Relaxed structures: Pnma BaCu2Se2(100) on P-4m2 InGaP2(112) [zincblende (110)]

2 cells of BaCu2Se2(100) on 2 of InGaP2(112), with [010] along [11-1]; the film is strained by +4.8% and −3.9% in the plane and −0.2% along its normal. The learned potential PET-MAD placed the film on the substrate, for up to three pairs of terminations. DFT then relaxed up to 6 Å on each side of the interface, with the rest of the substrate held and the rest of the film rigid, and the same atoms of each slab alone.

The interface (20 Ba, 40 Cu, 22 Ga, 22 In, 44 P and 40 Se atoms), relaxed in r2SCAN+rVV10:
188
Lattice="0 8.0219 0 -11.2703 0 0 0 0 60.48" pbc="T T F"
P -7.092 1.657 7.809
P -1.456 1.657 7.809
P -7.317 5.893 7.964
P -1.682 5.893 7.964
In -6.013 3.819 8.472
In -0.378 3.819 8.472
Ga -6.036 7.747 8.537
Ga -0.401 7.747 8.537
In -8.452 1.778 9.985
In -2.817 1.778 9.985
P -9.868 7.706 10.028
P -4.233 7.706 10.028
Ga -8.462 5.791 10.061
Ga -2.827 5.791 10.061
P -9.857 3.874 10.205
P -4.222 3.874 10.205
P -7.05 5.732 12.008
P -1.415 5.732 12.008
Ga -5.654 3.798 12.129
Ga -0.019 3.798 12.129
In -5.652 7.838 12.133
In -0.017 7.838 12.133
P -7.087 1.892 12.158
P -1.452 1.892 12.158
P -9.861 3.742 14.024
P -4.226 3.742 14.024
Ga -8.453 1.822 14.108
Ga -2.818 1.822 14.108
In -8.453 5.833 14.108
In -2.818 5.833 14.108
P -9.861 7.925 14.193
P -4.226 7.925 14.193
P -7.044 1.762 16.029
P -1.409 1.762 16.029
In -5.635 3.854 16.114
In 0 3.854 16.114
Ga -5.635 7.865 16.114
Ga 0 7.865 16.114
P -7.044 5.945 16.199
P -1.409 5.945 16.199
P -9.861 7.805 18.034
P -4.226 7.805 18.034
In -8.453 1.875 18.119
In -2.818 1.875 18.119
Ga -8.453 5.886 18.119
Ga -2.818 5.886 18.119
P -9.861 3.966 18.204
P -4.226 3.966 18.204
P -7.044 5.826 20.039
P -1.409 5.826 20.039
Ga -5.635 3.906 20.124
Ga 0 3.906 20.124
In -5.635 7.917 20.124
In 0 7.917 20.124
P -7.044 1.987 20.209
P -1.409 1.987 20.209
P -9.861 3.846 22.045
P -4.226 3.846 22.045
Ga -8.453 1.927 22.13
Ga -2.818 1.927 22.13
In -8.453 5.938 22.13
In -2.818 5.938 22.13
P -9.861 0.007 22.214
P -4.226 0.007 22.214
P -1.402 1.848 24.045
P -7.083 1.856 24.076
In -5.67 3.937 24.109
Ga -11.245 7.956 24.143
Ga -5.663 7.977 24.115
In -11.25 3.936 24.151
P -7.036 6.044 24.212
P -1.386 6.041 24.2
P -4.286 7.912 26.046
In -2.891 1.998 26.076
Ga -2.862 6.027 26.057
P -9.787 7.848 26.057
P -9.792 4.049 26.237
P -4.249 4.097 26.184
Ga -8.371 5.951 26.176
In -8.407 1.935 26.256
Ga -0.183 4.12 27.879
P -1.603 5.913 28.016
In -0.101 7.917 27.986
P -1.376 2.042 28.087
Ga -5.656 4.013 28.08
P -7.149 5.84 28.22
In -5.687 7.907 28.16
P -6.979 2.06 28.37
Cu -2.991 1.65 29.546
Cu -2.977 5.58 29.676
Cu -8.276 1.367 30.035
Cu -0.243 2.692 29.964
Cu -8.266 5.249 30.024
Se -4.189 3.596 30.165
Se -4.02 7.598 30.301
Se -10.49 0.599 30.441
Se -10.618 4.843 30.364
Cu -6.588 3.111 30.669
Cu -0.832 6.567 31.146
Cu -6.258 7.158 31.164
Se -6.994 5.088 32.09
Se -6.995 1.172 32.163
Ba -9.545 3.084 32.796
Ba -9.327 7.087 32.885
Ba -3.864 1.243 32.985
Ba -3.861 5.193 32.953
Se -1.331 7.128 33.496
Se -1.414 3.143 33.727
Cu -6.942 1.135 34.625
Cu -6.94 5.111 34.594
Cu -0.58 1.096 34.67
Cu -0.586 5.169 34.709
Se -5.514 3.127 35.13
Se -5.514 7.138 35.13
Se -9.334 1.109 35.428
Se -9.334 5.12 35.428
Cu -3.066 3.125 35.792
Cu -3.066 7.136 35.792
Cu -7.932 3.133 36.008
Cu -7.932 7.144 36.008
Se -2.192 1.109 36.815
Se -2.192 5.119 36.815
Ba -11.017 3.126 37.545
Ba -11.017 7.136 37.545
Ba -5.382 1.122 37.763
Ba -5.382 5.133 37.763
Se -7.83 3.113 38.492
Se -7.83 7.124 38.492
Cu -2.296 1.122 39.297
Cu -2.296 5.133 39.297
Cu -8.7 1.117 39.517
Cu -8.7 5.128 39.517
Se -3.697 3.112 39.878
Se -3.697 7.122 39.878
Se -11.148 1.122 40.179
Se -11.148 5.133 40.179
Cu -6.143 3.127 40.54
Cu -6.143 7.138 40.54
Cu -1.287 3.109 40.755
Cu -1.287 7.12 40.755
Se -7.02 1.13 41.558
Se -7.02 5.141 41.558
Ba -9.469 3.12 42.29
Ba -9.469 7.131 42.29
Ba -3.832 1.111 42.512
Ba -3.832 5.122 42.512
Se -1.385 3.129 43.243
Se -1.385 7.14 43.243
Cu -6.922 1.107 44.045
Cu -6.922 5.118 44.045
Cu -0.509 1.114 44.261
Cu -0.509 5.125 44.261
Se -5.514 3.127 44.625
Se -5.514 7.138 44.625
Se -9.334 1.109 44.923
Se -9.334 5.12 44.923
Cu -3.066 3.125 45.287
Cu -3.066 7.136 45.287
Cu -7.932 3.133 45.503
Cu -7.932 7.144 45.503
Se -2.192 1.109 46.31
Se -2.192 5.119 46.31
Ba -11.017 3.126 47.04
Ba -11.017 7.136 47.04
Ba -5.382 1.122 47.258
Ba -5.382 5.133 47.258
Se -7.82 3.13 48.004
Se -7.82 7.141 48.004
Cu -2.346 1.117 48.756
Cu -2.346 5.128 48.756
Cu -8.508 1.123 49.145
Cu -8.508 5.134 49.145
Se -3.763 3.123 49.382
Se -3.763 7.134 49.382
Se -11.178 1.12 49.579
Se -11.178 5.13 49.579
Cu -6.251 3.129 50.141
Cu -6.251 7.14 50.141
Cu -1.359 3.119 50.288
Cu -1.359 7.13 50.288
Se -7.095 1.123 51.264
Se -7.095 5.134 51.264
Ba -9.686 3.128 51.648
Ba -9.686 7.139 51.648
Ba -3.628 1.117 51.969
Ba -3.628 5.128 51.969
Se -1.393 3.123 52.705
Se -1.393 7.135 52.705

The strained slab of Pnma BaCu2Se2(100) alone (20 Ba, 40 Cu and 40 Se atoms), relaxed in r2SCAN+rVV10:
100
Lattice="0 8.0219 0 -11.2703 0 0 0 0 35.84" pbc="T T F"
Cu -2.292 1.116 6.672
Cu -2.295 5.127 6.671
Se -3.555 3.121 6.779
Se -3.555 7.133 6.779
Cu -8.833 1.121 6.988
Cu -8.834 5.118 6.989
Se -11.127 1.116 7.121
Se -11.128 5.125 7.119
Cu -5.784 3.122 7.651
Cu -5.785 7.133 7.652
Cu -1.196 3.122 7.772
Cu -1.195 7.131 7.769
Se -6.923 1.117 8.301
Se -6.923 5.127 8.3
Ba -9.541 3.12 9.314
Ba -9.538 7.131 9.309
Ba -3.752 1.117 9.489
Ba -3.752 5.128 9.489
Se -1.342 3.12 10.27
Se -1.341 7.131 10.268
Cu -6.933 1.126 10.961
Cu -6.933 5.136 10.961
Cu -0.5 1.114 11.267
Cu -0.5 5.126 11.267
Se -5.513 3.129 11.582
Se -5.513 7.14 11.582
Se -9.333 1.111 11.88
Se -9.333 5.122 11.88
Cu -3.065 3.127 12.244
Cu -3.065 7.138 12.244
Cu -7.931 3.135 12.46
Cu -7.931 7.146 12.46
Se -2.19 1.111 13.267
Se -2.19 5.122 13.267
Ba -11.016 3.128 13.997
Ba -11.016 7.138 13.997
Ba -5.381 1.124 14.215
Ba -5.381 5.135 14.215
Se -7.829 3.115 14.944
Se -7.829 7.126 14.944
Cu -2.295 1.124 15.749
Cu -2.295 5.135 15.749
Cu -8.699 1.119 15.969
Cu -8.699 5.13 15.969
Se -3.696 3.114 16.33
Se -3.696 7.125 16.33
Se -11.147 1.124 16.631
Se -11.147 5.135 16.631
Cu -6.141 3.129 16.992
Cu -6.141 7.14 16.992
Cu -1.286 3.111 17.206
Cu -1.286 7.122 17.206
Se -7.019 1.133 18.01
Se -7.019 5.143 18.01
Ba -9.468 3.123 18.742
Ba -9.468 7.133 18.742
Ba -3.831 1.114 18.964
Ba -3.831 5.125 18.964
Se -1.383 3.131 19.695
Se -1.383 7.142 19.695
Cu -6.921 1.109 20.497
Cu -6.921 5.12 20.497
Cu -0.508 1.116 20.713
Cu -0.508 5.127 20.713
Se -5.513 3.129 21.077
Se -5.513 7.14 21.077
Se -9.333 1.111 21.375
Se -9.333 5.122 21.375
Cu -3.065 3.127 21.739
Cu -3.065 7.138 21.739
Cu -7.931 3.135 21.955
Cu -7.931 7.146 21.955
Se -2.19 1.111 22.762
Se -2.19 5.122 22.762
Ba -11.016 3.128 23.492
Ba -11.016 7.138 23.492
Ba -5.381 1.124 23.71
Ba -5.381 5.135 23.71
Se -7.819 3.132 24.456
Se -7.819 7.143 24.456
Cu -2.345 1.119 25.208
Cu -2.345 5.13 25.208
Cu -8.507 1.125 25.597
Cu -8.507 5.136 25.597
Se -3.761 3.126 25.834
Se -3.761 7.136 25.834
Se -11.177 1.122 26.031
Se -11.177 5.133 26.031
Cu -6.25 3.131 26.593
Cu -6.25 7.142 26.593
Cu -1.358 3.121 26.74
Cu -1.358 7.132 26.74
Se -7.094 1.125 27.716
Se -7.094 5.136 27.716
Ba -9.685 3.13 28.1
Ba -9.685 7.141 28.1
Ba -3.627 1.119 28.421
Ba -3.627 5.13 28.421
Se -1.391 3.126 29.157
Se -1.391 7.137 29.157

The interface (20 Ba, 40 Cu, 22 Ga, 22 In, 44 P and 40 Se atoms), relaxed in r2SCAN+rVV10:
188
Lattice="0 8.0219 0 -11.2703 0 0 0 0 60.48" pbc="T T F"
P -7.092 1.657 7.758
P -1.456 1.657 7.758
P -7.317 5.893 7.913
P -1.682 5.893 7.913
In -6.013 3.819 8.421
In -0.378 3.819 8.421
Ga -6.036 7.747 8.486
Ga -0.401 7.747 8.486
In -8.452 1.778 9.934
In -2.817 1.778 9.934
Ga -8.462 5.791 10.01
Ga -2.827 5.791 10.01
P -9.868 7.706 9.977
P -4.233 7.706 9.977
P -9.857 3.874 10.154
P -4.222 3.874 10.154
P -7.05 5.732 11.957
P -1.415 5.732 11.957
P -7.087 1.892 12.107
P -1.452 1.892 12.107
Ga -5.654 3.798 12.078
Ga -0.019 3.798 12.078
In -5.652 7.838 12.082
In -0.017 7.838 12.082
P -9.861 3.742 13.973
P -4.226 3.742 13.973
Ga -8.453 1.822 14.058
Ga -2.818 1.822 14.058
In -8.453 5.833 14.058
In -2.818 5.833 14.058
P -9.861 7.925 14.143
P -4.226 7.925 14.143
P -7.044 1.762 15.978
P -1.409 1.762 15.978
In -5.635 3.854 16.063
In 0 3.854 16.063
P -7.044 5.945 16.148
P -1.409 5.945 16.148
Ga -5.635 7.865 16.063
Ga 0 7.865 16.063
P -9.861 7.805 17.983
P -4.226 7.805 17.983
In -8.453 1.875 18.068
In -2.818 1.875 18.068
Ga -8.453 5.886 18.068
Ga -2.818 5.886 18.068
P -9.861 3.966 18.153
P -4.226 3.966 18.153
P -7.044 5.826 19.989
P -1.409 5.826 19.989
Ga -5.635 3.906 20.073
Ga 0 3.906 20.073
In -5.635 7.917 20.073
In 0 7.917 20.073
P -7.044 1.987 20.158
P -1.409 1.987 20.158
P -9.861 3.846 21.994
P -4.226 3.846 21.994
Ga -8.453 1.927 22.079
Ga -2.818 1.927 22.079
In -8.453 5.938 22.079
In -2.818 5.938 22.079
P -9.861 0.007 22.164
P -4.226 0.007 22.164
P -7.051 1.857 24.011
P -1.452 1.855 24.031
In -0.031 3.94 24.044
In -5.624 3.938 24.102
Ga -5.63 7.975 24.081
Ga -0.022 7.971 24.052
P -7.015 6.047 24.168
P -1.425 6.045 24.182
P -9.797 7.894 25.919
P -4.237 7.896 26.026
P -9.764 4.08 26.067
Ga -8.377 6.007 26.126
Ga -2.856 5.972 26.104
In -8.389 1.957 26.173
In -2.844 1.978 26.177
P -4.259 4.067 26.235
Ga -0.241 4.034 27.54
In -0.237 7.927 27.697
In -5.728 7.958 28.05
Ga -5.774 4.05 28.091
P -1.556 5.851 28.11
P -1.3 2.102 28.221
P -7.277 5.926 28.192
P -7.111 2.078 28.306
Se -4.639 4.084 30.263
Se -4.564 0.026 30.378
Ba -7.805 0.042 30.939
Ba -7.844 4.048 30.922
Ba -2.397 2.08 31.21
Ba -2.364 6.036 31.204
Se -10.385 6.075 31.526
Se -10.389 2.045 31.552
Cu -10.588 0.041 32.809
Cu -5.037 0.035 32.831
Cu -10.563 4.068 32.793
Cu -5.057 4.059 32.773
Se -6.53 2.05 33.279
Se -6.538 6.057 33.285
Se -2.721 0.046 33.711
Se -2.759 4.06 33.709
Cu -9.08 2.053 33.767
Cu -9.082 6.066 33.779
Cu -4.175 2.047 34.24
Cu -4.17 6.064 34.241
Se -9.754 0.05 35.058
Se -9.757 4.059 35.052
Ba -1.013 2.051 35.72
Ba -1.012 6.062 35.725
Ba -6.638 0.042 35.973
Ba -6.638 4.053 35.973
Se -4.19 2.061 36.702
Se -4.19 6.072 36.702
Cu -9.724 0.042 37.508
Cu -9.724 4.053 37.508
Cu -3.32 0.047 37.728
Cu -3.32 4.058 37.728
Se -8.323 2.063 38.088
Se -8.323 6.074 38.088
Se -0.872 0.041 38.389
Se -0.872 4.052 38.389
Cu -5.878 2.048 38.751
Cu -5.878 6.059 38.751
Cu -10.733 2.066 38.965
Cu -10.733 6.077 38.965
Se -5 0.033 39.769
Se -5 4.044 39.769
Ba -2.551 2.054 40.5
Ba -2.551 6.065 40.5
Ba -8.188 0.052 40.723
Ba -8.188 4.063 40.723
Se -10.636 2.046 41.454
Se -10.636 6.056 41.454
Cu -5.098 0.057 42.255
Cu -5.098 4.068 42.255
Cu -0.241 0.05 42.472
Cu -0.241 4.061 42.472
Se -6.506 2.048 42.836
Se -6.506 6.059 42.836
Se -2.686 0.055 43.133
Se -2.686 4.066 43.133
Cu -8.954 2.05 43.497
Cu -8.954 6.061 43.497
Cu -4.088 2.042 43.713
Cu -4.088 6.053 43.713
Se -9.829 0.055 44.52
Se -9.829 4.066 44.52
Ba -1.003 2.049 45.251
Ba -1.003 6.06 45.251
Ba -6.638 0.042 45.468
Ba -6.638 4.053 45.468
Se -4.19 2.061 46.197
Se -4.19 6.072 46.197
Cu -9.724 0.042 47.003
Cu -9.724 4.053 47.003
Cu -3.32 0.047 47.223
Cu -3.32 4.058 47.223
Se -8.323 2.063 47.583
Se -8.323 6.074 47.583
Se -0.872 0.041 47.884
Se -0.872 4.052 47.884
Cu -5.878 2.048 48.246
Cu -5.878 6.059 48.246
Cu -10.732 2.047 48.485
Cu -10.732 6.058 48.485
Se -5.02 0.044 49.207
Se -5.02 4.055 49.207
Ba -2.631 2.053 49.94
Ba -2.631 6.063 49.94
Ba -8.12 0.051 50.128
Ba -8.12 4.062 50.128
Se -10.71 2.054 51.168
Se -10.71 6.065 51.168
Cu -5.198 0.047 51.685
Cu -5.198 4.058 51.685
Cu -0.606 0.047 51.814
Cu -0.606 4.058 51.814
Se -6.527 2.051 52.394
Se -6.527 6.062 52.394
Cu -8.815 2.054 52.474
Cu -8.815 6.064 52.474
Se -2.823 0.048 52.686
Se -2.823 4.058 52.686
Cu -4.098 2.053 52.794
Cu -4.098 6.064 52.794

The strained slab of Pnma BaCu2Se2(100) alone (20 Ba, 40 Cu and 40 Se atoms), relaxed in r2SCAN+rVV10:
100
Lattice="0 8.0219 0 -11.2703 0 0 0 0 35.84" pbc="T T F"
Se -4.935 0.054 6.675
Se -4.935 4.064 6.675
Ba -2.698 2.059 7.37
Ba -2.7 6.07 7.37
Se -10.564 2.06 7.791
Se -10.565 6.071 7.787
Ba -7.844 0.053 7.87
Ba -7.844 4.065 7.87
Cu -4.803 0.054 9.098
Cu -0.062 0.054 9.056
Cu -4.803 4.064 9.098
Cu -0.062 4.066 9.056
Se -6.238 2.058 9.826
Se -6.237 6.069 9.825
Se -2.434 0.054 9.997
Se -2.434 4.065 9.997
Cu -9.883 2.06 10.053
Cu -9.889 6.071 10.05
Cu -3.916 2.059 10.575
Cu -3.916 6.071 10.575
Se -9.701 0.054 11.34
Se -9.701 4.066 11.34
Ba -0.964 2.058 12.176
Ba -0.965 6.069 12.177
Ba -6.54 0.05 12.345
Ba -6.54 4.061 12.345
Se -4.091 2.069 13.074
Se -4.091 6.08 13.074
Cu -9.626 0.05 13.88
Cu -9.626 4.061 13.88
Cu -3.222 0.055 14.1
Cu -3.222 4.066 14.1
Se -8.224 2.071 14.46
Se -8.224 6.082 14.46
Se -0.774 0.049 14.761
Se -0.774 4.06 14.761
Cu -5.779 2.056 15.122
Cu -5.779 6.067 15.122
Cu -10.635 2.074 15.337
Cu -10.635 6.085 15.337
Se -4.901 0.041 16.14
Se -4.901 4.052 16.14
Ba -2.453 2.062 16.872
Ba -2.453 6.073 16.872
Ba -8.09 0.06 17.095
Ba -8.09 4.071 17.095
Se -10.537 2.054 17.826
Se -10.537 6.064 17.826
Cu -5 0.065 18.627
Cu -5 4.076 18.627
Cu -0.142 0.058 18.843
Cu -0.142 4.069 18.843
Se -6.408 2.056 19.208
Se -6.408 6.067 19.208
Se -2.587 0.063 19.505
Se -2.587 4.074 19.505
Cu -8.856 2.058 19.869
Cu -8.856 6.069 19.869
Cu -3.989 2.05 20.085
Cu -3.989 6.061 20.085
Se -9.73 0.063 20.892
Se -9.73 4.074 20.892
Ba -0.905 2.057 21.623
Ba -0.905 6.068 21.623
Ba -6.54 0.05 21.84
Ba -6.54 4.061 21.84
Se -4.091 2.069 22.569
Se -4.091 6.08 22.569
Cu -9.626 0.05 23.375
Cu -9.626 4.061 23.375
Cu -3.222 0.055 23.595
Cu -3.222 4.066 23.595
Se -8.224 2.071 23.955
Se -8.224 6.082 23.955
Se -0.774 0.049 24.256
Se -0.774 4.06 24.256
Cu -5.779 2.056 24.617
Cu -5.779 6.067 24.617
Cu -10.634 2.055 24.857
Cu -10.634 6.066 24.857
Se -4.921 0.052 25.579
Se -4.921 4.063 25.579
Ba -2.532 2.061 26.312
Ba -2.532 6.071 26.312
Ba -8.021 0.059 26.5
Ba -8.021 4.07 26.5
Se -10.611 2.062 27.54
Se -10.611 6.073 27.54
Cu -5.099 0.055 28.057
Cu -5.099 4.066 28.057
Cu -0.507 0.055 28.186
Cu -0.507 4.066 28.186
Cu -8.716 2.062 28.846
Se -6.429 2.059 28.766
Cu -8.716 6.072 28.846
Se -6.429 6.071 28.766
Se -2.724 0.056 29.058
Se -2.724 4.066 29.058
Cu -4 2.061 29.166
Cu -4 6.072 29.166

The interface (20 Ba, 40 Cu, 22 Ga, 22 In, 44 P and 40 Se atoms), relaxed in r2SCAN+rVV10:
188
Lattice="0 8.0219 0 -11.2703 0 0 0 0 60.48" pbc="T T F"
P -7.092 1.657 7.436
P -1.456 1.657 7.436
P -7.317 5.893 7.592
P -1.682 5.893 7.592
In -6.013 3.819 8.1
In -0.378 3.819 8.1
Ga -6.036 7.747 8.165
Ga -0.401 7.747 8.165
In -8.452 1.778 9.613
In -2.817 1.778 9.613
Ga -8.462 5.791 9.688
Ga -2.827 5.791 9.688
P -9.868 7.706 9.655
P -4.233 7.706 9.655
P -9.857 3.874 9.833
P -4.222 3.874 9.833
P -7.05 5.732 11.636
P -1.415 5.732 11.636
P -7.087 1.892 11.786
P -1.452 1.892 11.786
Ga -5.654 3.798 11.757
Ga -0.019 3.798 11.757
In -5.652 7.838 11.761
In -0.017 7.838 11.761
Ga -8.453 1.822 13.736
Ga -2.818 1.822 13.736
P -9.861 3.742 13.651
P -4.226 3.742 13.651
In -8.453 5.833 13.736
In -2.818 5.833 13.736
P -9.861 7.925 13.821
P -4.226 7.925 13.821
P -7.044 1.762 15.656
P -1.409 1.762 15.656
In -5.635 3.854 15.741
In 0 3.854 15.741
Ga -5.635 7.865 15.741
Ga 0 7.865 15.741
P -7.044 5.945 15.826
P -1.409 5.945 15.826
In -8.453 1.875 17.747
In -2.818 1.875 17.747
Ga -8.453 5.886 17.747
Ga -2.818 5.886 17.747
P -9.861 7.805 17.662
P -4.226 7.805 17.662
P -9.861 3.966 17.831
P -4.226 3.966 17.831
P -7.044 5.826 19.667
P -1.409 5.826 19.667
P -7.044 1.987 19.837
P -1.409 1.987 19.837
Ga -5.635 3.906 19.752
Ga 0 3.906 19.752
In -5.635 7.917 19.752
In 0 7.917 19.752
P -9.861 3.846 21.672
P -4.226 3.846 21.672
P -9.861 0.007 21.842
P -4.226 0.007 21.842
Ga -8.453 1.927 21.757
Ga -2.818 1.927 21.757
In -8.453 5.938 21.757
In -2.818 5.938 21.757
P -7.036 1.855 23.683
P -1.465 1.852 23.704
In -0.054 3.938 23.699
Ga -0.045 7.968 23.705
In -5.604 3.936 23.8
P -7.004 6.044 23.846
Ga -5.609 7.971 23.787
P -1.435 6.044 23.851
P -9.818 7.891 25.543
P -9.778 4.073 25.696
In -8.413 1.948 25.812
Ga -8.407 6.009 25.776
Ga -2.855 5.972 25.772
P -4.247 7.886 25.783
In -2.844 1.966 25.851
P -4.249 4.065 25.957
Ga -0.2 4.015 27.209
In -0.202 7.926 27.353
Ga -5.942 4.043 27.707
In -5.921 7.953 27.736
P -1.501 5.84 27.764
P -1.256 2.09 27.905
P -7.363 5.9 27.856
P -7.185 2.083 27.963
Se -5.383 4.081 30.181
Cu -6.94 6.032 30.166
Cu -6.852 2.055 30.256
Se -5.385 0.012 30.403
Ba -3.041 2.061 30.499
Ba -2.99 6.055 30.523
Cu -10.616 2.048 31.797
Cu -10.63 6.06 31.803
Se -0.711 0.048 31.886
Se -0.713 4.048 31.912
Se -8.279 6.054 32.146
Se -8.268 2.054 32.172
Cu -9.46 0.04 32.853
Cu -9.473 4.057 32.863
Cu -2.783 0.043 33.129
Cu -2.779 4.05 33.152
Se -3.869 2.047 33.679
Se -3.863 6.055 33.685
Ba -6.406 0.04 34.11
Ba -6.415 4.054 34.138
Ba -0.583 2.043 34.73
Ba -0.585 6.058 34.732
Se -9.448 0.042 35.34
Se -9.454 4.053 35.347
Cu -3.735 2.051 36.115
Cu -3.735 6.062 36.115
Cu -8.601 2.047 36.335
Cu -8.601 6.058 36.335
Se -2.333 0.03 36.695
Se -2.333 4.041 36.695
Se -6.153 2.052 36.996
Se -6.153 6.063 36.996
Cu -11.158 0.045 37.358
Cu -11.158 4.056 37.358
Cu -4.744 0.028 37.572
Cu -4.744 4.038 37.572
Se -10.28 2.06 38.376
Se -10.28 6.071 38.376
Ba -7.832 0.039 39.107
Ba -7.832 4.05 39.107
Ba -2.199 2.041 39.33
Ba -2.199 6.052 39.33
Se -4.646 0.048 40.061
Se -4.646 4.059 40.061
Cu -10.379 2.037 40.862
Cu -10.379 6.048 40.862
Cu -5.521 2.043 41.079
Cu -5.521 6.054 41.079
Se -0.517 0.046 41.443
Se -0.517 4.057 41.443
Se -7.966 2.039 41.74
Se -7.966 6.05 41.74
Cu -2.965 0.043 42.104
Cu -2.965 4.054 42.104
Cu -9.368 0.052 42.32
Cu -9.368 4.063 42.32
Se -3.839 2.038 43.128
Se -3.839 6.049 43.128
Ba -6.284 0.044 43.858
Ba -6.284 4.055 43.858
Ba -0.648 2.052 44.075
Ba -0.648 6.063 44.075
Se -9.471 0.032 44.804
Se -9.471 4.043 44.804
Cu -3.735 2.051 45.61
Cu -3.735 6.062 45.61
Cu -8.601 2.047 45.83
Cu -8.601 6.058 45.83
Se -2.333 0.03 46.19
Se -2.333 4.041 46.19
Se -6.153 2.052 46.491
Se -6.153 6.063 46.491
Cu -11.158 0.045 46.852
Cu -11.158 4.056 46.852
Cu -4.744 0.028 47.067
Cu -4.744 4.038 47.067
Se -10.28 2.06 47.871
Se -10.28 6.071 47.871
Ba -7.863 0.048 48.573
Ba -7.863 4.059 48.573
Ba -2.12 2.04 48.769
Ba -2.12 6.051 48.769
Se -4.731 0.041 49.574
Se -4.731 4.051 49.574
Cu -10.613 2.046 50.339
Cu -10.613 6.057 50.339
Cu -4.378 2.047 50.824
Cu -4.378 6.058 50.824
Se -0.651 0.041 50.944
Se -0.651 4.051 50.944
Se -8.268 2.052 51.424
Se -8.268 6.063 51.424
Cu -9.585 0.043 51.473
Cu -9.585 4.054 51.473
Cu -2.652 0.046 52.208
Cu -2.652 4.057 52.208
Ba -6.083 0.045 52.675
Ba -6.083 4.056 52.675
Se -3.643 2.05 53.078
Se -3.643 6.061 53.078

The strained slab of Pnma BaCu2Se2(100) alone (20 Ba, 40 Cu and 40 Se atoms), relaxed in r2SCAN+rVV10:
100
Lattice="0 8.0219 0 -11.2703 0 0 0 0 36" pbc="T T F"
Se -4.831 0.039 6.534
Se -4.829 4.05 6.554
Ba -2.401 2.044 6.899
Ba -2.4 6.057 6.898
Cu -5.838 2.04 7.386
Cu -5.837 6.06 7.389
Se -0.209 0.04 8.143
Cu -10.165 2.047 8.13
Se -0.211 4.051 8.144
Cu -10.165 6.057 8.13
Se -7.836 2.047 8.681
Se -7.837 6.059 8.682
Cu -4.101 0.039 8.769
Cu -4.079 4.051 8.784
Cu -9.158 0.042 9.249
Cu -9.156 4.053 9.248
Se -3.716 2.04 10.025
Se -3.716 6.06 10.025
Ba -6.347 0.043 10.803
Ba -6.344 4.054 10.799
Ba -0.586 2.044 10.984
Ba -0.586 6.055 10.984
Se -9.45 0.041 11.742
Se -9.449 4.052 11.741
Cu -3.698 2.05 12.525
Cu -3.698 6.061 12.525
Cu -8.565 2.046 12.744
Cu -8.565 6.057 12.744
Se -2.297 0.029 13.105
Se -2.297 4.04 13.105
Se -6.117 2.051 13.406
Se -6.117 6.062 13.406
Cu -11.122 0.045 13.767
Cu -11.122 4.056 13.767
Cu -4.707 0.027 13.982
Cu -4.707 4.038 13.982
Se -10.244 2.059 14.785
Se -10.244 6.07 14.785
Ba -7.796 0.038 15.517
Ba -7.796 4.049 15.517
Ba -2.163 2.04 15.739
Ba -2.163 6.051 15.739
Se -4.61 0.047 16.471
Se -4.61 4.058 16.471
Cu -10.342 2.036 17.272
Cu -10.342 6.047 17.272
Cu -5.485 2.043 17.488
Cu -5.485 6.053 17.488
Se -0.481 0.045 17.853
Se -0.481 4.056 17.853
Se -7.93 2.038 18.15
Se -7.93 6.049 18.15
Cu -2.928 0.043 18.514
Cu -2.928 4.053 18.514
Cu -9.332 0.051 18.73
Cu -9.332 4.062 18.73
Se -3.803 2.037 19.537
Se -3.803 6.048 19.537
Ba -6.248 0.043 20.267
Ba -6.248 4.054 20.267
Ba -0.612 2.051 20.485
Ba -0.612 6.062 20.485
Se -9.434 0.031 21.214
Se -9.434 4.042 21.214
Cu -3.698 2.05 22.02
Cu -3.698 6.061 22.02
Cu -8.565 2.046 22.239
Cu -8.565 6.057 22.239
Se -2.297 0.029 22.6
Se -2.297 4.04 22.6
Se -6.117 2.051 22.901
Se -6.117 6.062 22.901
Cu -11.122 0.045 23.262
Cu -11.122 4.056 23.262
Cu -4.707 0.027 23.477
Cu -4.707 4.038 23.477
Se -10.244 2.059 24.28
Se -10.244 6.07 24.28
Ba -7.826 0.047 24.982
Ba -7.826 4.058 24.982
Ba -2.084 2.039 25.178
Ba -2.084 6.05 25.178
Se -4.695 0.04 25.983
Se -4.695 4.051 25.983
Cu -10.577 2.045 26.748
Cu -10.577 6.056 26.748
Cu -4.342 2.046 27.233
Cu -4.342 6.057 27.233
Se -0.615 0.04 27.353
Se -0.615 4.051 27.353
Se -8.231 2.051 27.834
Se -8.231 6.062 27.834
Cu -9.549 0.043 27.883
Cu -9.549 4.053 27.883
Cu -2.615 0.045 28.617
Cu -2.615 4.056 28.617
Ba -6.047 0.044 29.084
Ba -6.047 4.055 29.084
Se -3.607 2.049 29.488
Se -3.607 6.06 29.488
